Relaxed crystal structures

Li3BiS4 (I-42m), relaxed in HSE06:
{"group": "I-42m", "cell": {"a": 5.687, "c": 11.086}, "sites": [["Li", "4d", 0, 0.5, 0.25], ["Li", "2a", 0, 0, 0], ["Bi", "2b", 0, 0, 0.5], ["S", "8i", 0.2471, 0.2471, 0.3713]]}

Na2LiAsS4 (I-42m), relaxed in HSE06:
{"group": "I-42m", "cell": {"a": 7.465, "c": 6.542}, "sites": [["Na", "4d", 0, 0.5, 0.25], ["Li", "2a", 0, 0, 0], ["As", "2b", 0, 0, 0.5], ["S", "8i", 0.1628, 0.1628, 0.2978]]}

Li3AsSe4 (I-42m), relaxed in HSE06:
{"group": "I-42m", "cell": {"a": 5.956, "c": 10.786}, "sites": [["Li", "4d", 0, 0.5, 0.25], ["Li", "2a", 0, 0, 0], ["As", "2b", 0, 0, 0.5], ["Se", "8i", 0.2252, 0.2252, 0.375]]}
